Relaxed structures from a DFT study of the MnP-type PtSi(010) / 7 atomic planes of N-terminated rock-salt TiN(111) / MnP-type PtSi(010) junction

They can include metastable forms and reference structures, such as a clean host or a free molecule. Learned potentials proposed many of the starting structures, and made any amorphous part.

The stack (N52Pt84Si84Ti39), relaxed in r2SCAN under constraints:
259
Lattice="8.0945 0 0 -3.1969 12.414 0 0 0 46" pbc="T T F"
Pt 1.062 0.041 6.5
Pt 6.785 1.647 6.5
Si 4.397 1.814 6.5
Si 1.071 2.481 6.5
Pt 5.393 4.179 6.5
Pt 3.021 5.785 6.5
Si 0.634 5.952 6.5
Si 5.402 6.619 6.5
Pt 1.629 8.317 6.5
Pt -0.743 9.923 6.5
Si 4.964 10.09 6.5
Si 1.638 10.757 6.5
Pt 2.78 1.587 8.303
Si 7.103 3.284 8.303
Si 3.776 3.951 8.303
Pt 1.389 4.118 8.303
Pt -0.983 5.725 8.303
Si 3.339 7.422 8.303
Si 0.012 8.089 8.303
Pt 5.719 8.256 8.303
Pt 3.347 9.863 8.303
Si -0.425 11.56 8.303
Si 4.343 12.227 8.303
Pt 1.956 12.394 8.303
Pt 1.062 0.041 10.106
Pt 6.785 1.647 10.106
Si 4.397 1.814 10.106
Si 1.071 2.481 10.106
Pt 5.393 4.179 10.106
Pt 3.021 5.785 10.106
Si 0.634 5.952 10.106
Si 5.402 6.619 10.106
Pt 1.629 8.317 10.106
Pt -0.743 9.923 10.106
Si 4.964 10.09 10.106
Si 1.638 10.757 10.106
Pt 2.775 1.636 11.909
Si 7.091 3.312 11.887
Pt 1.374 4.118 11.922
Pt -0.972 5.733 11.928
Si 3.345 7.436 11.881
Si 0.019 8.087 11.91
Pt 5.715 8.248 11.901
Pt 3.345 9.87 11.921
Si -0.413 11.578 11.873
Si 4.295 12.219 11.852
Pt 1.916 12.41 11.91
Si 3.784 3.948 11.955
Pt 1.028 0.027 13.542
Pt 6.802 1.664 13.587
Pt -0.696 9.944 13.616
Pt 5.413 4.175 13.733
Pt 3.005 5.802 13.666
Si 5.48 6.595 13.731
Pt 1.636 8.314 13.698
Si 5.001 10.082 13.714
Si 1.657 10.721 13.687
Si 4.354 1.775 13.799
Si 1.042 2.528 13.789
Si 0.625 5.947 13.792
Pt 2.531 1.51 15.43
Si 3.465 7.461 15.417
Pt 5.771 8.318 15.447
Si 4.433 12.246 15.421
Pt 1.992 12.309 15.396
Si -0.375 11.569 15.479
Si 7.113 3.354 15.553
Pt -0.986 5.828 15.584
Si 0.103 8.032 15.619
Pt 1.368 4.174 15.719
Pt 3.527 9.956 15.671
Si 3.734 4.649 15.794
Pt 4.852 2.665 16.098
Pt 7.063 1.468 17.019
Pt 1.896 8.113 17.106
Pt -0.364 9.896 17.111
Pt -2.092 12.143 17.166
Pt 4.265 6.32 17.307
Si 1.087 2.362 17.353
Si 1.851 5.766 17.445
Si 5.267 9.81 17.378
Si 1.957 10.732 17.394
Si -1.425 5.916 17.989
Si 4.491 2.078 18.287
N 4.916 9.319 19.01
N 2.465 11.169 19.011
N 3.501 0.847 19.094
N 6.065 1.721 19.118
N 1.092 2.645 19.076
N 1.543 5.443 19.112
N -0.887 7.217 19.108
N 3.963 3.482 19.212
N 6.758 4.615 19.163
N 2.042 8.314 19.238
N -0.304 10.221 19.234
N -2.661 12.183 19.198
N 4.489 6.414 19.349
Ti -0.248 1.351 20.049
Ti -0.942 11.873 20.048
Ti 3.723 8.018 20.099
Ti -1.447 8.945 20.077
Ti 5.111 0.308 20.245
Ti 0.38 4.204 20.189
Ti 3.29 5.124 20.164
Ti 0.874 7.077 20.173
Ti 4.283 10.914 20.163
Ti 2.685 2.314 20.29
Ti 5.673 3.343 20.33
Ti 1.382 9.886 20.255
Ti 6.12 6.118 20.501
N 6.852 0.067 21.403
N 1.645 1.015 21.44
N -0.705 2.928 21.449
N 3.174 9.604 21.445
N -2.073 10.557 21.399
N 4.528 1.973 21.539
N 2.15 3.892 21.472
N -0.186 5.78 21.532
N 2.663 6.735 21.484
N 5.524 7.733 21.527
N 0.275 8.612 21.463
N 0.802 11.525 21.454
N 5.006 4.822 21.576
Ti 4.848 9.258 22.628
Ti -0.33 10.255 22.632
Ti -2.696 12.19 22.589
Ti 3.4 0.676 22.683
Ti 6.282 1.633 22.703
Ti 0.992 2.621 22.692
Ti 3.874 3.578 22.713
Ti 1.505 5.448 22.684
Ti 2.039 8.334 22.698
Ti 2.572 11.219 22.711
Ti 6.773 4.477 22.807
Ti 4.407 6.412 22.764
Ti -0.771 7.409 22.768
N -0.929 11.845 23.819
N 5.124 0.361 23.923
N -0.115 1.325 23.946
N 2.746 2.28 23.856
N 3.275 5.143 23.942
N 3.802 8.055 23.932
N -1.447 8.934 23.869
N 1.414 9.932 23.912
N 4.263 10.887 23.864
N 5.629 3.239 23.956
N 0.422 4.187 23.992
N 6.15 6.111 23.996
N 0.903 7.063 23.951
Ti -2.043 10.549 24.895
Ti 1.601 0.91 25.066
Ti 4.59 1.94 25.106
Ti 2.695 6.781 25.14
Ti 6.894 0.049 25.207
Ti 2.163 3.945 25.15
Ti -0.206 5.753 25.233
Ti 3.203 9.59 25.223
Ti 0.787 11.543 25.232
Ti -0.572 2.902 25.346
Ti 5.019 4.794 25.347
Ti 5.524 7.722 25.318
Ti 0.354 8.649 25.297
N -0.413 10.253 26.046
N 3.311 0.772 26.183
N 6.738 4.485 26.197
N 4.381 6.447 26.162
N 2.035 8.353 26.158
N -2.681 12.052 26.232
N 6.182 1.609 26.32
N 1.209 2.532 26.277
N 3.773 3.406 26.302
N 4.964 9.451 26.288
N 2.534 11.224 26.283
N 1.612 5.498 26.384
N -0.839 7.348 26.386
Si 2.783 2.176 27.109
Si -2.592 10.751 27.407
Si 6.188 1.891 28.043
Si 2.12 5.935 28.001
Si -1.189 6.857 28.018
Si 2.226 10.902 27.95
Pt -0.188 10.347 28.088
Pt 6.169 4.524 28.23
Pt 4.441 6.772 28.284
Pt 2.182 8.554 28.29
Pt 0.212 2.785 28.377
Pt 2.422 1.588 29.298
Si 0.344 12.018 29.602
Pt 5.907 0.079 29.677
Pt 0.551 6.712 29.725
Si 0.162 0.9 29.843
Si 3.975 8.635 29.777
Pt 5.064 10.839 29.812
Si 4.453 5.099 29.917
Pt -1.693 8.349 29.948
Pt 4.744 2.743 29.966
Si -0.355 4.421 29.975
Pt 2.085 4.358 30
Si 0.613 9.206 29.979
Si 6.233 1.725 31.607
Si 2.921 2.478 31.597
Si 3.453 10.719 31.605
Pt 1.862 0.078 31.663
Si 2.421 5.946 31.709
Si -0.923 6.585 31.682
Pt 2.442 8.353 31.698
Si -1.402 10.072 31.665
Pt 1.073 10.865 31.73
Pt 0.473 2.59 31.809
Pt 4.774 6.724 31.78
Pt 6.247 4.226 31.855
Si 3.491 0.305 33.442
Pt 5.901 0.135 33.474
Si 0.185 0.941 33.509
Pt 4.5 2.617 33.487
Pt 2.162 4.257 33.486
Si -0.217 4.448 33.544
Si 4.491 5.089 33.523
Pt 0.733 6.797 33.475
Pt -1.637 8.419 33.495
Si 4.059 8.58 33.486
Si 0.733 9.231 33.515
Pt 5.05 10.934 33.468
Pt 1.882 0.074 35.29
Si 6.204 1.772 35.29
Si 2.878 2.439 35.29
Pt 0.491 2.605 35.29
Pt 6.213 4.212 35.29
Si 2.441 5.91 35.29
Si -0.886 6.577 35.29
Pt 4.821 6.743 35.29
Pt 2.449 8.35 35.29
Si -1.323 10.048 35.29
Si 3.445 10.715 35.29
Pt 1.057 10.881 35.29
Pt 5.887 0.135 37.093
Si 3.499 0.301 37.093
Si 0.173 0.968 37.093
Pt 4.495 2.666 37.093
Pt 2.123 4.273 37.093
Si -0.265 4.439 37.093
Si 4.503 5.106 37.093
Pt 0.731 6.804 37.093
Pt -1.641 8.411 37.093
Si 4.066 8.577 37.093
Si 0.74 9.244 37.093
Pt 5.062 10.942 37.093
Pt 1.882 0.074 38.896
Si 6.204 1.772 38.896
Si 2.878 2.439 38.896
Pt 0.491 2.605 38.896
Pt 6.213 4.212 38.896
Si 2.441 5.91 38.896
Si -0.886 6.577 38.896
Pt 4.821 6.743 38.896
Pt 2.449 8.35 38.896
Si -1.323 10.048 38.896
Si 3.445 10.715 38.896
Pt 1.057 10.881 38.896

The stack (N52Pt84Si84Ti39), relaxed in r2SCAN under constraints:
259
Lattice="8.0945 0 0 -3.1969 12.414 0 0 0 46" pbc="T T F"
Pt 1.062 0.041 6.5
Pt 6.785 1.647 6.5
Si 4.397 1.814 6.5
Si 1.071 2.481 6.5
Pt 5.393 4.179 6.5
Pt 3.021 5.785 6.5
Si 0.634 5.952 6.5
Si 5.402 6.619 6.5
Pt 1.629 8.317 6.5
Pt -0.743 9.923 6.5
Si 4.964 10.09 6.5
Si 1.638 10.757 6.5
Pt 2.78 1.587 8.303
Si 7.103 3.284 8.303
Si 3.776 3.951 8.303
Pt 1.389 4.118 8.303
Pt -0.983 5.725 8.303
Si 3.339 7.422 8.303
Si 0.012 8.089 8.303
Pt 5.719 8.256 8.303
Pt 3.347 9.863 8.303
Si -0.425 11.56 8.303
Si 4.343 12.227 8.303
Pt 1.956 12.394 8.303
Pt 1.062 0.041 10.106
Pt 6.785 1.647 10.106
Si 4.397 1.814 10.106
Si 1.071 2.481 10.106
Pt 5.393 4.179 10.106
Pt 3.021 5.785 10.106
Si 0.634 5.952 10.106
Si 5.402 6.619 10.106
Pt 1.629 8.317 10.106
Pt -0.743 9.923 10.106
Si 4.964 10.09 10.106
Si 1.638 10.757 10.106
Pt 2.773 1.617 11.913
Si 7.087 3.312 11.885
Si 3.773 3.936 11.934
Pt 1.366 4.118 11.922
Pt -0.989 5.737 11.898
Si 3.351 7.46 11.863
Si 0.023 8.099 11.918
Pt 5.718 8.252 11.919
Pt 3.353 9.884 11.928
Si -0.411 11.569 11.884
Si 4.314 12.215 11.867
Pt 1.921 12.399 11.917
Pt 1.046 0.019 13.586
Pt 6.803 1.637 13.57
Pt 3.008 5.812 13.616
Pt -0.692 9.941 13.637
Pt 5.388 4.129 13.717
Si 0.632 5.986 13.714
Pt 1.644 8.327 13.723
Si 5.001 10.056 13.742
Si 1.652 10.734 13.715
Si 4.361 1.803 13.805
Si 1.087 2.488 13.776
Si 5.491 6.579 13.752
Si 3.44 7.465 15.407
Si 4.413 12.212 15.437
Pt 1.955 12.352 15.419
Pt 2.613 1.518 15.482
Si 7.13 3.264 15.472
Pt -0.949 5.757 15.478
Pt 5.748 8.295 15.477
Si -0.393 11.559 15.514
Si 0.065 7.96 15.643
Pt 1.318 4.097 15.741
Si 3.601 4.667 15.716
Pt 3.476 9.953 15.683
Pt 4.874 2.811 16.242
Pt 7.018 1.412 17.035
Pt 1.856 8.101 17.127
Pt -0.411 9.858 17.122
Pt -2.1 12.122 17.183
Pt 4.068 6.265 17.323
Si 1.054 2.298 17.363
Si 5.963 4.782 17.418
Si 1.655 5.755 17.443
Si 5.218 9.795 17.402
Si 1.886 10.726 17.409
Si 4.356 2.047 18.332
N 6.578 4.531 19.045
N 4.824 9.346 19.04
N 2.373 11.168 19.038
N 3.375 0.831 19.129
N 5.938 1.694 19.116
N 0.985 2.633 19.078
N 1.421 5.452 19.122
N 3.82 3.467 19.236
N -2.75 12.176 19.221
N 4.321 6.43 19.343
N -0.927 7.388 19.288
N 1.957 8.338 19.268
N -0.391 10.25 19.263
Ti 7.713 1.336 19.98
Ti 0.206 4.218 20.114
Ti -1.552 8.991 20.117
Ti -1.041 11.872 20.137
Ti 3.177 5.121 20.178
Ti 6.045 6.178 20.238
Ti 0.72 7.11 20.158
Ti 3.618 8.04 20.15
Ti 4.154 10.918 20.178
Ti 4.999 0.311 20.292
Ti 2.556 2.311 20.311
Ti 1.273 9.899 20.259
Ti 5.513 3.303 20.397
N 6.769 0.07 21.404
N 7.284 2.927 21.415
N 1.555 1.016 21.482
N 2.048 3.897 21.479
N 4.905 4.853 21.532
N -0.303 5.776 21.462
N 2.569 6.735 21.512
N 5.426 7.723 21.524
N 0.203 8.647 21.522
N 3.093 9.602 21.478
N -2.159 10.56 21.461
N 0.683 11.526 21.505
N 4.393 1.967 21.552
Ti 0.857 2.612 22.633
Ti 1.396 5.474 22.649
Ti -2.781 12.197 22.633
Ti 6.169 1.642 22.652
Ti 6.638 4.538 22.74
Ti -0.91 7.378 22.72
Ti 4.82 9.301 22.707
Ti -0.429 10.254 22.712
Ti 2.432 11.184 22.677
Ti 3.34 0.705 22.768
Ti 3.838 3.555 22.794
Ti 4.319 6.375 22.767
Ti 1.989 8.337 22.752
N 4.999 0.387 23.917
N -0.168 1.343 23.85
N 2.656 2.274 23.937
N 0.311 4.202 23.857
N 3.168 5.158 23.937
N 0.839 7.055 23.921
N -1.559 8.978 23.939
N 1.353 9.95 23.939
N 4.209 10.841 23.87
N -1.042 11.849 23.92
N 5.526 3.246 23.984
N 6.052 6.102 23.999
N 3.702 8.024 23.968
Ti 6.806 0.045 24.917
Ti 7.262 2.833 25.071
Ti 2.146 3.864 25.117
Ti -0.284 5.853 25.143
Ti 1.539 1.048 25.246
Ti 5.432 7.677 25.204
Ti 0.255 8.685 25.168
Ti 4.483 1.958 25.271
Ti 2.561 6.71 25.285
Ti 3.066 9.636 25.316
Ti -2.102 10.553 25.283
Ti 0.776 11.486 25.251
Ti 5.087 4.835 25.405
N -2.844 12.161 26.054
N 0.874 2.69 26.197
N 4.277 6.407 26.193
N 1.935 8.353 26.16
N -0.426 10.257 26.158
N 3.282 0.717 26.303
N 6.172 1.549 26.27
N 3.728 3.521 26.332
N 6.869 4.449 26.295
N 1.333 5.322 26.3
N 2.53 11.357 26.308
N -0.836 7.405 26.377
N 4.803 9.251 26.381
Si 0.349 4.096 27.119
Si 6.274 0.24 27.439
Si 2.98 0.388 27.967
Si -0.339 7.833 28
Si 4.445 8.761 28.009
Si 3.73 3.794 28.06
Pt -2.628 12.232 28.096
Pt 3.706 6.428 28.227
Pt 1.983 8.675 28.286
Pt -0.275 10.453 28.292
Pt 5.849 4.689 28.376
Pt -0.036 3.488 29.303
Si 1.076 1.5 29.604
Pt 3.441 1.984 29.69
Pt -1.914 8.609 29.719
Pt 5.785 0.324 29.831
Si 5.797 2.798 29.845
Si 1.511 10.532 29.787
Si 1.987 7.004 29.917
Pt 3.939 10.252 29.949
Pt 2.284 4.651 29.964
Pt -0.379 6.259 30.002
Si 5.274 6.323 29.974
Si -1.844 11.1 29.993
Si 4.18 0.206 31.621
Si 3.769 3.63 31.614
Si 0.458 4.382 31.599
Pt 1.802 0.354 31.741
Pt 7.492 1.98 31.668
Si -0.043 7.845 31.714
Si 4.708 8.487 31.682
Pt -0.027 10.252 31.704
Si 4.225 11.973 31.668
Pt 6.104 4.491 31.813
Pt 2.31 8.626 31.782
Pt 3.784 6.129 31.856
Si 1.025 2.209 33.447
Pt 5.783 0.421 33.477
Pt 3.435 2.038 33.48
Si 5.815 2.843 33.513
Pt 2.036 4.521 33.49
Pt -0.302 6.158 33.492
Si 5.412 6.349 33.549
Si 2.027 6.992 33.526
Pt -1.733 8.696 33.48
Pt 3.993 10.32 33.499
Si 1.595 10.481 33.492
Si -1.733 11.13 33.523
Si 4.177 0.203 35.296
Pt 1.789 0.369 35.296
Pt 7.512 1.976 35.296
Si 3.74 3.674 35.296
Si 0.413 4.341 35.296
Pt 6.12 4.507 35.296
Pt 3.748 6.114 35.296
Si -0.024 7.812 35.296
Si 4.744 8.479 35.296
Pt 2.356 8.645 35.296
Pt -0.016 10.252 35.296
Si 4.306 11.95 35.296
Pt 5.794 0.43 37.098
Pt 3.422 2.037 37.098
Si 1.034 2.203 37.098
Si 5.802 2.87 37.098
Pt 2.03 4.568 37.098
Pt -0.342 6.175 37.098
Si 5.365 6.341 37.098
Si 2.039 7.008 37.098
Pt -1.734 8.706 37.098
Pt 3.989 10.313 37.098
Si 1.601 10.479 37.098
Si -1.725 11.146 37.098
Si 4.177 0.203 38.901
Pt 1.789 0.369 38.901
Pt 7.512 1.976 38.901
Si 3.74 3.674 38.901
Si 0.413 4.341 38.901
Pt 6.12 4.507 38.901
Pt 3.748 6.114 38.901
Si -0.024 7.812 38.901
Si 4.744 8.479 38.901
Pt 2.356 8.645 38.901
Pt -0.016 10.252 38.901
Si 4.306 11.95 38.901

The stack (N52Pt84Si84Ti39), relaxed in r2SCAN under constraints:
259
Lattice="8.0945 0 0 -3.1969 12.414 0 0 0 46" pbc="T T F"
Pt 1.062 0.041 6.5
Pt 6.785 1.647 6.5
Si 4.397 1.814 6.5
Si 1.071 2.481 6.5
Pt 5.393 4.179 6.5
Pt 3.021 5.785 6.5
Si 0.634 5.952 6.5
Si 5.402 6.619 6.5
Pt 1.629 8.317 6.5
Pt -0.743 9.923 6.5
Si 4.964 10.09 6.5
Si 1.638 10.757 6.5
Pt 2.78 1.587 8.303
Si 7.103 3.284 8.303
Si 3.776 3.951 8.303
Pt 1.389 4.118 8.303
Pt -0.983 5.725 8.303
Si 3.339 7.422 8.303
Si 0.012 8.089 8.303
Pt 5.719 8.256 8.303
Pt 3.347 9.863 8.303
Si -0.425 11.56 8.303
Si 4.343 12.227 8.303
Pt 1.956 12.394 8.303
Pt 1.062 0.041 10.106
Pt 6.785 1.647 10.106
Si 4.397 1.814 10.106
Si 1.071 2.481 10.106
Pt 5.393 4.179 10.106
Pt 3.021 5.785 10.106
Si 0.634 5.952 10.106
Si 5.402 6.619 10.106
Pt 1.629 8.317 10.106
Pt -0.743 9.923 10.106
Si 4.964 10.09 10.106
Si 1.638 10.757 10.106
Pt 2.775 1.636 11.911
Si 7.09 3.31 11.89
Pt 1.375 4.117 11.923
Pt -0.972 5.733 11.925
Si 3.347 7.437 11.88
Si 0.019 8.087 11.909
Pt 5.715 8.248 11.902
Pt 3.346 9.872 11.919
Si -0.414 11.578 11.874
Si 4.294 12.22 11.852
Pt 1.914 12.411 11.911
Si 3.785 3.947 11.955
Pt 1.026 0.026 13.542
Pt 6.8 1.664 13.594
Pt -0.698 9.942 13.617
Pt 5.416 4.176 13.731
Pt 3.009 5.8 13.664
Si 5.484 6.594 13.733
Pt 1.64 8.317 13.694
Si 4.999 10.082 13.716
Si 1.654 10.723 13.687
Si 4.351 1.775 13.802
Si 1.041 2.525 13.789
Si 0.63 5.948 13.783
Pt 2.526 1.503 15.437
Si 3.458 7.466 15.408
Si 4.431 12.245 15.423
Pt 1.987 12.309 15.401
Pt 5.769 8.314 15.45
Si -0.379 11.563 15.483
Si 7.108 3.359 15.561
Pt -0.973 5.83 15.576
Si 0.104 8.035 15.613
Pt 1.371 4.17 15.716
Pt 3.524 9.957 15.673
Si 3.734 4.659 15.803
Pt 4.845 2.67 16.093
Pt 7.054 1.465 17.022
Pt 1.892 8.115 17.107
Pt -0.371 9.889 17.113
Pt -2.098 12.135 17.17
Si 1.079 2.359 17.346
Pt 4.244 6.342 17.312
Si 1.831 5.766 17.442
Si 5.26 9.802 17.383
Si 1.943 10.733 17.391
Si -1.458 5.925 17.972
Si 4.446 2.059 18.274
N 4.899 9.314 19.016
N 2.446 11.159 19.016
N 3.464 0.83 19.092
N 6.023 1.705 19.093
N 1.078 2.636 19.072
N 6.727 4.612 19.143
N 1.521 5.444 19.105
N -0.918 7.216 19.107
N 3.928 3.468 19.199
N 2.016 8.303 19.242
N -0.328 10.211 19.242
N -2.677 12.163 19.205
N 4.456 6.408 19.355
Ti -0.3 1.35 19.976
Ti 3.693 8.016 20.099
Ti -1.461 8.945 20.096
Ti 4.232 10.903 20.136
Ti -0.965 11.868 20.085
Ti 0.338 4.206 20.151
Ti 3.276 5.104 20.182
Ti 0.838 7.06 20.182
Ti 1.352 9.875 20.237
Ti 5.068 0.309 20.269
Ti 2.672 2.295 20.297
Ti 5.639 3.339 20.3
Ti 6.09 6.119 20.493
N 6.845 0.054 21.375
N -0.732 2.901 21.403
N 3.164 9.583 21.435
N -2.092 10.533 21.423
N 1.646 0.991 21.459
N 4.485 1.963 21.526
N 2.135 3.884 21.476
N -0.199 5.779 21.507
N 2.642 6.716 21.493
N 5.504 7.708 21.545
N 0.24 8.622 21.473
N 0.757 11.513 21.469
N 4.959 4.811 21.562
Ti 6.231 1.614 22.649
Ti 0.964 2.602 22.604
Ti 2.525 11.192 22.644
Ti -2.713 12.176 22.612
Ti 6.74 4.493 22.707
Ti 1.474 5.435 22.696
Ti 1.994 8.299 22.684
Ti 4.879 9.262 22.657
Ti -0.332 10.251 22.7
Ti 3.406 0.672 22.751
Ti 3.9 3.525 22.781
Ti 4.358 6.39 22.795
Ti -0.801 7.389 22.771
N -0.106 1.295 23.825
N 4.294 10.872 23.825
N 5.096 0.364 23.93
N 2.727 2.272 23.913
N 5.594 3.211 23.936
N 0.414 4.173 23.881
N 3.761 7.951 23.923
N -1.477 8.984 23.941
N 1.358 9.912 23.893
N -0.974 11.831 23.921
N 3.234 5.133 24
N 6.094 6.093 23.976
N 0.929 7.061 23.971
Ti 7.339 2.887 24.923
Ti 3.154 9.566 24.924
Ti 1.698 0.979 25.101
Ti -0.245 5.835 25.135
Ti 3.602 12.348 25.058
Ti 2.237 3.829 25.213
Ti -2.12 10.591 25.226
Ti 0.822 11.496 25.197
Ti 4.635 1.915 25.322
Ti 5.12 4.778 25.333
Ti 2.592 6.751 25.289
Ti 5.536 7.699 25.321
Ti 0.303 8.636 25.275
N 4.788 9.307 26.107
N 6.402 1.561 26.218
N 3.862 3.517 26.16
N 6.846 4.435 26.223
N -0.852 7.367 26.198
N 2.528 11.092 26.241
N -2.769 12.27 26.185
N 3.312 0.696 26.33
N 2.087 8.473 26.335
N -0.364 10.299 26.274
N 0.778 2.577 26.413
N 1.326 5.276 26.38
N 4.434 6.383 26.397
Si -0.158 1.204 27.129
Si 0.171 4.106 27.207
Si 2.639 9.793 27.407
Si -0.66 10.064 27.949
Si 3.467 1.008 28.05
Si 4.292 5.937 28.076
Pt 5.065 9.568 28.164
Pt 3.578 3.654 28.277
Pt -0.445 7.75 28.279
Pt 5.632 1.894 28.357
Pt 1.911 5.982 28.403
Pt 7.81 0.758 29.386
Pt -0.346 3.761 29.491
Si -2.356 11.19 29.685
Pt 0.025 11.588 29.665
Si 5.554 0.031 29.848
Si 1.296 7.827 29.802
Pt 2.466 9.991 29.82
Si 5.27 3.607 29.923
Pt 6.079 5.931 29.921
Si -2.03 8.365 29.937
Pt 2.064 1.869 30.01
Si 1.971 4.226 29.981
Pt 3.75 7.468 29.989
Si 3.612 0.844 31.583
Si -0.189 5.025 31.572
Si 0.852 9.831 31.625
Si 0.32 1.589 31.679
Si 4.581 5.71 31.744
Si 4.098 9.169 31.693
Pt -1.533 9.952 31.715
Pt 4.154 11.581 31.739
Pt 5.965 1.682 31.765
Pt 3.7 3.345 31.813
Pt -0.13 7.454 31.766
Pt 2.196 5.811 31.852
Pt -0.423 3.356 33.408
Pt 0.12 11.654 33.449
Si 5.679 0.06 33.514
Pt 1.939 1.733 33.533
Si 5.3 3.543 33.539
Si 1.904 4.179 33.548
Pt 6.253 5.888 33.511
Pt 3.876 7.517 33.513
Si 1.479 7.693 33.51
Si -1.853 8.336 33.526
Pt 2.461 10.038 33.494
Si -2.282 11.829 33.462
Si 3.621 0.877 35.3
Si 0.295 1.544 35.3
Pt 6.002 1.71 35.3
Pt 3.63 3.317 35.3
Si -0.143 5.015 35.3
Si 4.625 5.682 35.3
Pt 2.238 5.848 35.3
Pt -0.134 7.455 35.3
Si 4.188 9.153 35.3
Si 0.862 9.82 35.3
Pt -1.526 9.986 35.3
Pt 4.197 11.593 35.3
Si 5.684 0.073 37.103
Pt 1.912 1.771 37.103
Pt -0.46 3.378 37.103
Si 5.247 3.544 37.103
Si 1.92 4.211 37.103
Pt 6.242 5.909 37.103
Pt 3.87 7.516 37.103
Si 1.483 7.682 37.103
Si -1.844 8.349 37.103
Pt 2.479 10.047 37.103
Pt 0.106 11.654 37.103
Si -2.281 11.82 37.103
Si 3.621 0.877 38.906
Si 0.295 1.544 38.906
Pt 6.002 1.71 38.906
Pt 3.63 3.317 38.906
Si -0.143 5.015 38.906
Si 4.625 5.682 38.906
Pt 2.238 5.848 38.906
Pt -0.134 7.455 38.906
Si 4.188 9.153 38.906
Si 0.862 9.82 38.906
Pt -1.526 9.986 38.906
Pt 4.197 11.593 38.906
